Relaxed structures: Fd-3m YNi2(111) on Fm-3m Al(111)

4 cells of YNi2(111) on 13 of Al(111), with [1-10] along [3-41]; the film is strained by +1.0% and +1.0% in the plane and −0.6% along its normal. The learned potential PET-MAD placed the film on the substrate, for up to three pairs of terminations. DFT then relaxed up to 6 Å on each side of the interface, with the rest of the substrate held and the rest of the film rigid, and the same atoms of each slab alone.

The interface (78 Al, 48 Ni and 24 Y atoms), relaxed in r2SCAN+rVV10:
150
Lattice="-2.8127 9.7434 0 -7.0317 -7.3076 0 0 0 38.4" pbc="T T F"
Al -7.033 -4.069 6.701
Al -4.221 -4.069 6.701
Al -8.44 -1.633 6.701
Al -5.627 -1.633 6.701
Al -2.814 -1.633 6.701
Al -7.033 0.803 6.701
Al -4.221 0.803 6.701
Al -1.408 0.803 6.701
Al -8.44 3.239 6.701
Al -5.627 3.239 6.701
Al -2.814 3.239 6.701
Al -4.221 5.675 6.701
Al -2.814 8.111 6.701
Al -7.03 -5.688 9.02
Al -5.624 -3.252 9.02
Al -7.03 -0.816 9.02
Al -4.217 -0.816 9.02
Al -1.405 -0.816 9.02
Al -8.436 1.62 9.02
Al -5.624 1.62 9.02
Al -2.811 1.62 9.02
Al -7.03 4.056 9.02
Al -4.217 4.056 9.02
Al -1.405 4.056 9.02
Al -5.624 6.492 9.02
Al -2.811 6.492 9.02
Al -5.625 -4.872 11.316
Al -7.032 -2.436 11.316
Al -4.219 -2.436 11.316
Al -8.438 0 11.316
Al -5.625 0 11.316
Al -2.813 0 11.316
Al 0 0 11.316
Al -7.032 2.436 11.316
Al -4.219 2.436 11.316
Al -1.406 2.436 11.316
Al -5.625 4.872 11.316
Al -2.813 4.872 11.316
Al -4.219 7.308 11.316
Al -7.032 -4.06 13.612
Al -4.219 -4.06 13.612
Al -8.438 -1.624 13.612
Al -5.625 -1.624 13.612
Al -2.813 -1.624 13.612
Al -7.032 0.812 13.612
Al -4.219 0.812 13.612
Al -1.406 0.812 13.612
Al -8.438 3.248 13.612
Al -5.625 3.248 13.612
Al -2.813 3.248 13.612
Al -4.219 5.684 13.612
Al -2.813 8.12 13.612
Al -2.825 6.496 15.822
Al -7.026 -0.859 15.88
Al -4.199 -0.816 15.928
Al -1.385 -0.75 15.876
Al -5.678 1.622 15.903
Al -8.481 1.662 15.887
Al -2.818 1.677 15.932
Al -4.292 4.066 15.891
Al -1.403 4.069 15.93
Al -5.649 6.46 15.904
Al -5.665 -3.269 15.962
Al -7.077 4.094 15.988
Al -7.027 -5.654 16.085
Al -8.417 0 18.035
Al -4.178 7.361 18.027
Al -2.841 4.965 18.064
Al -4.214 -2.512 18.187
Al -5.64 -0.204 18.167
Al -2.59 0.112 18.184
Al -4.453 2.395 18.176
Al -7.359 2.482 18.212
Al -1.435 2.666 18.349
Al -5.657 4.874 18.471
Ni -2.738 6.653 19.912
Al -7.739 -2.432 20.044
Al -9.697 2.03 20.017
Ni -5.32 -1.647 20.133
Ni -6.069 3.059 20.087
Y -5.591 -4.745 20.159
Ni -1.739 1.192 20.166
Al -4.216 0.797 20.339
Y -2.498 -1.758 20.617
Y -7.179 0.452 20.676
Y -3.529 3.832 20.673
Ni -1.155 3.135 22
Ni -6.499 -2.312 22.148
Ni -0.487 0.691 22.142
Ni -7.892 2.644 22.05
Ni -6.101 4.43 22.148
Ni -1.868 5.633 22.131
Ni -2.623 8.019 22.129
Ni -4.129 -2.989 22.243
Ni -5.366 1.995 22.209
Ni -4.745 -0.51 22.271
Ni -2.926 1.319 22.279
Ni -4.301 6.134 22.274
Y -5.818 -4.769 23.482
Y -2.255 -1.071 23.674
Y -7.17 0.104 23.723
Y -3.633 3.74 23.741
Ni -7.891 -2.74 24.145
Ni -4.375 0.925 24.241
Ni -9.274 2.138 24.15
Ni -5.781 5.795 24.187
Y -6.515 2.997 24.637
Y -5.08 -1.968 24.699
Y -1.503 1.747 24.688
Y -2.961 6.62 24.682
Ni -6.127 -6.185 26.21
Ni -4.369 -4.356 26.21
Ni -6.829 -3.749 26.21
Ni -2.611 -2.531 26.21
Ni -7.534 -1.313 26.21
Ni -0.853 -0.703 26.21
Ni -3.313 -0.095 26.21
Ni -5.775 0.516 26.21
Ni -8.235 1.123 26.21
Ni -4.018 2.341 26.21
Ni -2.26 4.169 26.21
Ni -4.719 4.777 26.21
Y -5.072 -1.922 27.735
Y -1.557 1.732 27.735
Y -6.479 2.95 27.735
Y -2.963 6.604 27.735
Ni -5.775 -4.763 28.234
Ni -2.259 -1.109 28.234
Ni -7.181 0.109 28.234
Ni -3.666 3.763 28.234
Y -7.883 -2.733 28.705
Y -4.367 0.921 28.705
Y -9.289 2.138 28.705
Y -5.773 5.792 28.705
Ni -7.183 -5.171 30.239
Ni -5.422 -3.345 30.237
Ni -3.667 -1.517 30.239
Ni -6.126 -0.903 30.237
Ni -8.59 -0.299 30.239
Ni -1.906 0.309 30.237
Ni -6.828 1.527 30.237
Ni -2.61 2.75 30.237
Ni -5.074 3.355 30.239
Ni -7.532 3.968 30.237
Ni -3.312 5.181 30.237
Ni -4.016 7.622 30.237
Y -7.867 -2.73 31.74
Y -4.351 0.924 31.74
Y -9.273 2.142 31.74
Y -5.758 5.795 31.74

The strained slab of Fd-3m YNi2(111) alone (48 Ni and 24 Y atoms), relaxed in r2SCAN+rVV10:
72
Lattice="-2.8127 9.7434 0 -7.0317 -7.3076 0 0 0 25.6" pbc="T T F"
Ni -5.097 -1.918 7.131
Ni -1.581 1.736 7.131
Ni -6.503 2.954 7.131
Ni -2.987 6.608 7.131
Y -5.799 -4.754 7.214
Y -2.283 -1.1 7.214
Y -7.205 0.117 7.214
Y -3.689 3.771 7.214
Ni -4.032 -2.949 8.939
Ni -6.523 -2.333 8.938
Ni -4.743 -0.481 8.942
Ni -0.516 0.705 8.939
Ni -3.007 1.321 8.938
Ni -5.438 1.922 8.939
Ni -7.929 2.539 8.938
Ni -1.227 3.173 8.942
Ni -6.149 4.391 8.942
Ni -1.922 5.576 8.939
Ni -4.413 6.193 8.938
Ni -2.633 8.045 8.942
Y -5.802 -4.762 10.394
Y -2.286 -1.108 10.394
Y -7.209 0.11 10.394
Y -3.693 3.764 10.394
Ni -7.911 -2.728 10.941
Ni -4.395 0.926 10.941
Ni -9.317 2.144 10.941
Ni -5.801 5.798 10.941
Y -5.099 -1.918 11.411
Y -1.583 1.736 11.411
Y -6.505 2.954 11.411
Y -2.989 6.608 11.411
Ni -6.155 -6.183 12.952
Ni -4.397 -4.354 12.952
Ni -6.856 -3.747 12.953
Ni -2.639 -2.529 12.952
Ni -7.561 -1.311 12.952
Ni -0.881 -0.7 12.952
Ni -3.34 -0.093 12.953
Ni -5.803 0.518 12.952
Ni -8.263 1.125 12.953
Ni -4.045 2.343 12.952
Ni -2.287 4.171 12.952
Ni -4.747 4.779 12.953
Y -5.1 -1.92 14.478
Y -1.584 1.734 14.478
Y -6.506 2.952 14.478
Y -2.99 6.606 14.478
Ni -5.803 -4.76 14.976
Ni -2.287 -1.107 14.976
Ni -7.209 0.111 14.976
Ni -3.693 3.765 14.976
Y -7.91 -2.731 15.448
Y -4.394 0.923 15.448
Y -9.317 2.141 15.448
Y -5.801 5.794 15.448
Ni -7.211 -5.169 16.981
Ni -5.449 -3.342 16.979
Ni -3.695 -1.515 16.981
Ni -6.153 -0.901 16.98
Ni -8.617 -0.297 16.981
Ni -1.934 0.311 16.979
Ni -6.856 1.529 16.979
Ni -2.637 2.752 16.98
Ni -5.101 3.357 16.981
Ni -7.56 3.97 16.98
Ni -3.34 5.183 16.979
Ni -4.044 7.624 16.98
Y -7.895 -2.728 18.482
Y -4.379 0.926 18.482
Y -9.301 2.144 18.482
Y -5.785 5.798 18.482

The interface (78 Al, 48 Ni and 24 Y atoms), relaxed in r2SCAN+rVV10:
150
Lattice="-2.8127 9.7434 0 -7.0317 -7.3076 0 0 0 38.4" pbc="T T F"
Al -7.033 -4.069 6.504
Al -4.221 -4.069 6.504
Al -8.44 -1.633 6.504
Al -5.627 -1.633 6.504
Al -2.814 -1.633 6.504
Al -7.033 0.803 6.504
Al -4.221 0.803 6.504
Al -1.408 0.803 6.504
Al -8.44 3.239 6.504
Al -5.627 3.239 6.504
Al -2.814 3.239 6.504
Al -4.221 5.675 6.504
Al -2.814 8.111 6.504
Al -7.03 -5.688 8.822
Al -5.624 -3.252 8.822
Al -7.03 -0.816 8.822
Al -4.217 -0.816 8.822
Al -1.405 -0.816 8.822
Al -8.436 1.62 8.822
Al -5.624 1.62 8.822
Al -2.811 1.62 8.822
Al -7.03 4.056 8.822
Al -4.217 4.056 8.822
Al -1.405 4.056 8.822
Al -5.624 6.492 8.822
Al -2.811 6.492 8.822
Al -5.625 -4.872 11.118
Al -7.032 -2.436 11.118
Al -4.219 -2.436 11.118
Al -8.438 0 11.118
Al -5.625 0 11.118
Al -2.813 0 11.118
Al 0 0 11.118
Al -7.032 2.436 11.118
Al -4.219 2.436 11.118
Al -1.406 2.436 11.118
Al -5.625 4.872 11.118
Al -2.813 4.872 11.118
Al -4.219 7.308 11.118
Al -7.032 -4.06 13.415
Al -4.219 -4.06 13.415
Al -8.438 -1.624 13.415
Al -5.625 -1.624 13.415
Al -2.813 -1.624 13.415
Al -7.032 0.812 13.415
Al -4.219 0.812 13.415
Al -1.406 0.812 13.415
Al -8.438 3.248 13.415
Al -5.625 3.248 13.415
Al -2.813 3.248 13.415
Al -4.219 5.684 13.415
Al -2.813 8.12 13.415
Al -7.035 -5.704 15.703
Al -5.638 -3.28 15.726
Al -7.1 -0.822 15.703
Al -1.44 -0.782 15.716
Al -5.6 1.576 15.695
Al -2.858 1.634 15.693
Al -8.443 1.677 15.704
Al -4.209 4.065 15.713
Al -1.398 4.095 15.703
Al -4.234 -0.861 15.787
Al -6.998 4.077 15.779
Al -2.859 6.524 15.794
Al -5.623 6.502 15.884
Al -7.001 -4.153 17.919
Al -5.745 -0.117 17.923
Al -8.523 0.156 17.925
Al -1.563 0.844 17.91
Al -6.88 2.407 17.913
Al -2.743 3.369 17.915
Al -5.322 4.696 18.142
Al -4.558 -2.591 18.165
Al -4.24 7.699 18.153
Al -1.429 2.44 20.146
Al -5.632 -4.228 20.196
Y -7.346 -1.613 20.209
Al -2.288 -0.321 20.19
Y -4.763 1.783 20.209
Y -9.026 2.287 20.191
Al -3.367 4.582 20.197
Y -5.642 6.5 20.592
Ni -7.073 -4.456 22.072
Ni -5.298 -2.592 22.059
Ni -3.63 -0.81 22.077
Ni -5.999 -0.167 22.137
Ni -8.428 0.416 22.138
Ni -1.773 1.047 22.066
Ni -6.71 2.226 22.127
Ni -2.469 3.439 22.075
Ni -4.964 4.045 22.057
Ni -7.349 4.6 22.079
Ni -3.128 5.989 22.074
Ni -3.845 8.316 22.052
Y -7.76 -2.053 23.445
Y -4.21 1.641 23.449
Y -9.177 2.873 23.428
Y -5.642 6.503 23.63
Ni -4.941 -1.224 24.087
Ni -1.424 2.443 24.108
Ni -6.332 3.668 24.084
Ni -2.841 7.328 24.09
Y -5.663 -4.06 24.566
Y -2.119 -0.372 24.56
Y -7.052 0.823 24.597
Y -3.513 4.466 24.563
Ni -7.4 -5.879 26.096
Ni -8.104 -3.443 26.095
Ni -3.884 -2.225 26.096
Ni -6.346 -1.615 26.095
Ni -8.806 -1.007 26.096
Ni -4.588 0.211 26.095
Ni -9.511 1.428 26.095
Ni -2.83 2.039 26.095
Ni -5.29 2.647 26.096
Ni -7.753 3.257 26.095
Ni -5.995 5.082 26.095
Ni -4.237 6.911 26.095
Y -5.643 -4.053 27.644
Y -2.127 -0.4 27.644
Y -7.049 0.818 27.644
Y -3.533 4.472 27.644
Ni -7.752 -2.022 28.096
Ni -4.237 1.632 28.096
Ni -9.159 2.85 28.096
Ni -5.643 6.504 28.096
Y -4.939 -1.211 28.653
Y -1.423 2.443 28.653
Y -6.346 3.66 28.653
Y -2.83 7.314 28.653
Ni -6.001 -5.496 30.115
Ni -4.214 -3.64 30.113
Ni -6.715 -3.021 30.115
Ni -2.485 -1.842 30.115
Ni -7.407 -0.624 30.115
Ni -0.698 0.014 30.113
Ni -3.199 0.633 30.115
Ni -5.621 1.232 30.113
Ni -8.122 1.851 30.115
Ni -3.891 3.03 30.115
Ni -2.105 4.886 30.113
Ni -4.606 5.505 30.115
Y -4.936 -1.213 31.833
Y -1.42 2.441 31.833
Y -6.342 3.659 31.833
Y -2.826 7.312 31.833
Ni -5.636 -4.047 31.928
Ni -2.12 -0.393 31.928
Ni -7.042 0.825 31.928
Ni -3.526 4.478 31.928

The strained slab of Fd-3m YNi2(111) alone (48 Ni and 24 Y atoms), relaxed in r2SCAN+rVV10:
72
Lattice="-2.8127 9.7434 0 -7.0317 -7.3076 0 0 0 25.6" pbc="T T F"
Y -7.728 -1.923 7.171
Y -4.333 1.612 7.169
Y -9.094 2.798 7.161
Y -5.646 6.513 7.172
Ni -7.407 4.683 8.65
Ni -7.041 -4.452 8.659
Ni -5.302 -2.639 8.662
Ni -3.547 -0.801 8.658
Ni -6.016 -0.195 8.666
Ni -8.463 0.42 8.667
Ni -1.78 1.01 8.663
Ni -6.709 2.231 8.672
Ni -2.485 3.471 8.657
Ni -4.94 4.061 8.653
Ni -3.185 5.88 8.668
Ni -3.902 8.323 8.658
Y -7.765 -2.034 10.193
Y -4.229 1.64 10.192
Y -9.176 2.865 10.186
Y -5.649 6.503 10.193
Ni -4.944 -1.203 10.65
Ni -1.429 2.449 10.641
Ni -2.843 7.321 10.649
Ni -6.353 3.667 10.651
Y -5.645 -4.043 11.161
Y -2.135 -0.397 11.167
Y -7.059 0.822 11.158
Y -3.544 4.481 11.166
Ni -7.408 -5.876 12.687
Ni -8.113 -3.44 12.687
Ni -3.892 -2.222 12.687
Ni -6.355 -1.612 12.687
Ni -8.814 -1.004 12.687
Ni -4.597 0.214 12.687
Ni -9.519 1.431 12.687
Ni -2.839 2.042 12.687
Ni -5.298 2.65 12.687
Ni -7.761 3.26 12.687
Ni -6.003 5.085 12.687
Ni -4.245 6.914 12.687
Y -5.651 -4.051 14.236
Y -2.135 -0.397 14.236
Y -7.057 0.821 14.236
Y -3.542 4.475 14.236
Ni -7.761 -2.019 14.688
Ni -4.245 1.635 14.688
Ni -9.167 2.853 14.688
Ni -5.651 6.507 14.688
Y -4.948 -1.208 15.245
Y -1.432 2.446 15.245
Y -6.354 3.663 15.245
Y -2.838 7.317 15.245
Ni -6.009 -5.493 16.707
Ni -4.223 -3.637 16.705
Ni -6.724 -3.018 16.707
Ni -2.493 -1.839 16.707
Ni -7.415 -0.621 16.707
Ni -0.707 0.017 16.705
Ni -3.208 0.636 16.707
Ni -5.629 1.235 16.705
Ni -8.13 1.854 16.707
Ni -3.899 3.033 16.707
Ni -2.113 4.889 16.705
Ni -4.614 5.508 16.707
Y -4.944 -1.21 18.424
Y -1.429 2.444 18.424
Y -6.351 3.662 18.424
Y -2.835 7.315 18.424
Ni -5.644 -4.044 18.52
Ni -2.128 -0.39 18.52
Ni -7.051 0.828 18.52
Ni -3.535 4.481 18.52

The interface (78 Al, 48 Ni and 24 Y atoms), relaxed in r2SCAN+rVV10:
150
Lattice="-2.8127 9.7434 0 -7.0317 -7.3076 0 0 0 38.4" pbc="T T F"
Al -7.033 -4.069 7.197
Al -4.221 -4.069 7.197
Al -8.44 -1.633 7.197
Al -5.627 -1.633 7.197
Al -2.814 -1.633 7.197
Al -7.033 0.803 7.197
Al -4.221 0.803 7.197
Al -1.408 0.803 7.197
Al -8.44 3.239 7.197
Al -5.627 3.239 7.197
Al -2.814 3.239 7.197
Al -4.221 5.675 7.197
Al -2.814 8.111 7.197
Al -7.03 -5.688 9.516
Al -5.624 -3.252 9.516
Al -7.03 -0.816 9.516
Al -4.217 -0.816 9.516
Al -1.405 -0.816 9.516
Al -8.436 1.62 9.516
Al -5.624 1.62 9.516
Al -2.811 1.62 9.516
Al -7.03 4.056 9.516
Al -4.217 4.056 9.516
Al -1.405 4.056 9.516
Al -5.624 6.492 9.516
Al -2.811 6.492 9.516
Al -5.625 -4.872 11.812
Al -7.032 -2.436 11.812
Al -4.219 -2.436 11.812
Al -8.438 0 11.812
Al -5.625 0 11.812
Al -2.813 0 11.812
Al 0 0 11.812
Al -7.032 2.436 11.812
Al -4.219 2.436 11.812
Al -1.406 2.436 11.812
Al -5.625 4.872 11.812
Al -2.813 4.872 11.812
Al -4.219 7.308 11.812
Al -7.032 -4.06 14.109
Al -4.219 -4.06 14.109
Al -8.438 -1.624 14.109
Al -5.625 -1.624 14.109
Al -2.813 -1.624 14.109
Al -7.032 0.812 14.109
Al -4.219 0.812 14.109
Al -1.406 0.812 14.109
Al -8.438 3.248 14.109
Al -5.625 3.248 14.109
Al -2.813 3.248 14.109
Al -4.219 5.684 14.109
Al -2.813 8.12 14.109
Al -7.171 4.005 16.312
Al -4.146 3.96 16.312
Al -5.624 6.635 16.325
Al -7.089 -5.639 16.389
Al -5.643 -3.212 16.438
Al -1.355 -0.803 16.404
Al -5.692 1.635 16.444
Al -2.865 1.568 16.398
Al -2.808 6.465 16.441
Al -7.055 -0.808 16.472
Al -4.225 -0.771 16.906
Al -1.398 4.027 16.93
Al -8.511 1.619 17
Al -5.641 4.881 18.151
Al -6.023 -1.846 18.889
Al -8.47 -1.137 18.887
Al -6.631 0.629 18.909
Al -7.007 -6.184 18.998
Al -5.325 -4.285 19.007
Al -3.557 -2.451 19.046
Al -1.862 -0.556 19.03
Al -2.376 1.93 18.99
Al -4.862 2.436 18.977
Al -3.9 6.779 18.984
Al -7.338 3.058 19.066
Al -3.193 4.333 19.056
Y -7.754 -3.599 20.712
Y -4.245 0.012 20.707
Y -9.113 1.236 20.702
Y -5.635 4.895 20.936
Ni -7.041 -0.792 20.958
Ni -5.65 -5.662 21.061
Ni -2.129 -2 21.06
Ni -3.504 2.859 21.05
Y -4.973 -2.799 21.799
Y -1.407 0.838 21.76
Y -6.32 2.013 21.797
Y -2.789 5.746 21.795
Ni -6.686 -4.654 23.201
Ni -7.391 -2.198 23.201
Ni -3.17 -0.999 23.199
Ni -5.643 -0.391 23.204
Ni -8.086 0.218 23.199
Ni -3.865 1.443 23.2
Ni -8.794 2.661 23.2
Ni -2.122 3.268 23.199
Ni -3.527 8.142 23.2
Ni -4.551 3.857 23.251
Ni -7.068 4.475 23.254
Ni -5.274 6.345 23.253
Y -4.928 -2.824 24.819
Y -1.414 0.831 24.787
Y -6.337 2.052 24.814
Y -2.821 5.697 24.816
Ni -7.742 -3.635 25.234
Ni -4.23 0.016 25.234
Ni -9.148 1.233 25.235
Ni -5.632 4.887 25.258
Y -5.644 -5.668 25.749
Y -2.114 -2.005 25.747
Y -7.04 -0.793 25.743
Y -3.518 2.848 25.748
Ni -3.863 -3.853 27.275
Ni -6.352 -3.236 27.275
Ni -4.576 -1.39 27.276
Ni -0.347 -0.199 27.275
Ni -2.836 0.418 27.275
Ni -5.269 1.019 27.275
Ni -7.758 1.636 27.275
Ni -1.06 2.264 27.276
Ni -5.982 3.481 27.276
Ni -1.754 4.673 27.275
Ni -4.242 5.29 27.275
Ni -2.466 7.135 27.276
Y -5.633 -5.667 28.803
Y -2.117 -2.014 28.803
Y -7.039 -0.795 28.803
Y -3.523 2.858 28.803
Ni -4.93 -2.826 29.239
Ni -1.414 0.827 29.239
Ni -6.336 2.045 29.239
Ni -2.82 5.699 29.239
Y -7.742 -3.637 30.125
Y -4.226 0.016 30.125
Y -9.148 1.234 30.125
Y -5.633 4.888 30.125
Ni -7.03 -6.073 31.162
Ni -5.283 -4.26 31.159
Ni -3.514 -2.419 31.162
Ni -5.992 -1.806 31.16
Ni -8.436 -1.201 31.162
Ni -1.767 -0.606 31.159
Ni -6.69 0.612 31.159
Ni -2.476 1.848 31.16
Ni -4.92 2.453 31.162
Ni -7.398 3.066 31.16
Ni -3.174 4.266 31.159
Ni -3.882 6.719 31.16

The strained slab of Fd-3m YNi2(111) alone (48 Ni and 24 Y atoms), relaxed in r2SCAN+rVV10:
72
Lattice="-2.8127 9.7434 0 -7.0317 -7.3076 0 0 0 24" pbc="T T F"
Y -7.742 -3.642 6.624
Y -4.226 0.012 6.624
Y -9.148 1.23 6.624
Y -5.632 4.884 6.624
Ni -5.633 -5.673 7.389
Ni -2.117 -2.02 7.389
Ni -7.04 -0.802 7.389
Ni -3.524 2.852 7.389
Y -4.929 -2.831 7.907
Y -1.413 0.823 7.907
Y -6.336 2.041 7.907
Y -2.82 5.695 7.907
Ni -6.71 -4.628 9.326
Ni -7.398 -2.247 9.326
Ni -3.194 -0.974 9.326
Ni -5.6 -0.379 9.327
Ni -8.117 0.244 9.326
Ni -3.882 1.407 9.326
Ni -8.804 2.625 9.326
Ni -2.084 3.275 9.327
Ni -4.601 3.898 9.326
Ni -7.007 4.493 9.327
Ni -5.288 6.278 9.326
Ni -3.491 8.147 9.327
Y -4.929 -2.822 10.936
Y -1.413 0.831 10.936
Y -6.336 2.049 10.936
Y -2.82 5.703 10.936
Ni -7.742 -3.635 11.393
Ni -4.226 0.019 11.393
Ni -9.148 1.237 11.393
Ni -5.632 4.89 11.393
Y -5.633 -5.666 11.853
Y -2.117 -2.012 11.853
Y -7.039 -0.794 11.853
Y -3.523 2.86 11.853
Ni -3.862 -3.851 13.41
Ni -6.351 -3.235 13.41
Ni -4.575 -1.389 13.41
Ni -0.346 -0.198 13.41
Ni -2.835 0.419 13.41
Ni -5.268 1.02 13.41
Ni -7.757 1.637 13.41
Ni -1.059 2.265 13.41
Ni -5.981 3.483 13.41
Ni -1.752 4.674 13.41
Ni -4.241 5.291 13.41
Ni -2.466 7.137 13.41
Y -5.632 -5.666 14.937
Y -2.116 -2.012 14.937
Y -7.038 -0.794 14.937
Y -3.522 2.86 14.937
Ni -4.929 -2.825 15.374
Ni -1.413 0.829 15.374
Ni -6.335 2.047 15.374
Ni -2.819 5.7 15.374
Y -7.741 -3.636 16.26
Y -4.225 0.018 16.26
Y -9.148 1.236 16.26
Y -5.632 4.889 16.26
Ni -7.029 -6.072 17.296
Ni -5.282 -4.259 17.294
Ni -3.513 -2.418 17.296
Ni -5.991 -1.805 17.295
Ni -8.435 -1.2 17.296
Ni -1.766 -0.605 17.294
Ni -6.689 0.613 17.294
Ni -2.475 1.849 17.295
Ni -4.919 2.454 17.296
Ni -7.397 3.067 17.295
Ni -3.173 4.267 17.294
Ni -3.881 6.721 17.295
